Relaxed crystal structures

MgS (Fm-3m), relaxed in HSE06:
{"group": "Fm-3m", "cell": {"a": 5.196}, "sites": [["Mg", "4a", 0, 0, 0], ["S", "4b", 0.5, 0.5, 0.5]]}

Ca4MgS5 (R-3m), relaxed in HSE06:
{"group": "R-3m", "cell": {"a": 3.96, "c": 48.506}, "sites": [["Mg", "3a", 0, 0, 0], ["Ca", "6c", 0, 0, 0.201], ["Ca", "6c", 0, 0, 0.3971], ["S", "6c", 0, 0, 0.098], ["S", "6c", 0, 0, 0.3041], ["S", "3b", 0, 0, 0.5]]}

MgSe (P63/mmc), relaxed in HSE06:
{"group": "P6_3/mmc", "cell": {"a": 3.843, "c": 6.409}, "sites": [["Mg", "2a", 0, 0, 0], ["Se", "2c", "1/3", "2/3", 0.25]]}

Cu2MgSiS4 (I-4), relaxed in HSE06:
{"group": "I-4", "cell": {"a": 5.339, "c": 10.658}, "sites": [["Cu", "2a", 0, 0, 0], ["Cu", "2c", 0, 0.5, 0.25], ["Si", "2b", 0, 0, 0.5], ["Mg", "2d", 0, 0.5, 0.75], ["S", "8g", 0.2589, 0.2767, 0.1151]]}

MgBeTe2 (Pna21), relaxed in HSE06:
{"group": "Pna2_1", "cell": {"a": 7.313, "b": 8.625, "c": 6.989}, "sites": [["Be", "4a", 0.0739, 0.126, 0], ["Mg", "4a", 0.0876, 0.6222, 0.9985], ["Te", "4a", 0.0599, 0.1044, 0.3514], ["Te", "4a", 0.1044, 0.6466, 0.3973]]}

MgBe3Te4 (Pmn21), relaxed in HSE06:
{"group": "Pmn2_1", "cell": {"a": 8.251, "b": 7.124, "c": 6.774}, "sites": [["Mg", "2a", 0, 0.6631, 0], ["Be", "2a", 0, 0.321, 0.4985], ["Be", "4b", 0.2511, 0.163, -0.0014], ["Te", "2a", 0, 0.2986, 0.8612], ["Te", "2a", 0, 0.6571, 0.4082], ["Te", "4b", 0.2699, 0.8469, 0.8611]]}

BaMgPF (P4/nmm), relaxed in HSE06:
{"group": "P4/nmm", "origin": 2, "cell": {"a": 4.314, "c": 9.532}, "sites": [["F", "2a", 0.75, 0.25, 0], ["Mg", "2b", 0.75, 0.25, 0.5], ["Ba", "2c", 0.25, 0.25, 0.1601], ["P", "2c", 0.25, 0.25, 0.6524]]}

SrMgPF (P4/nmm), relaxed in HSE06:
{"group": "P4/nmm", "origin": 2, "cell": {"a": 4.184, "c": 9.082}, "sites": [["F", "2a", 0.75, 0.25, 0], ["Mg", "2b", 0.75, 0.25, 0.5], ["Sr", "2c", 0.25, 0.25, 0.1494], ["P", "2c", 0.25, 0.25, 0.6657]]}
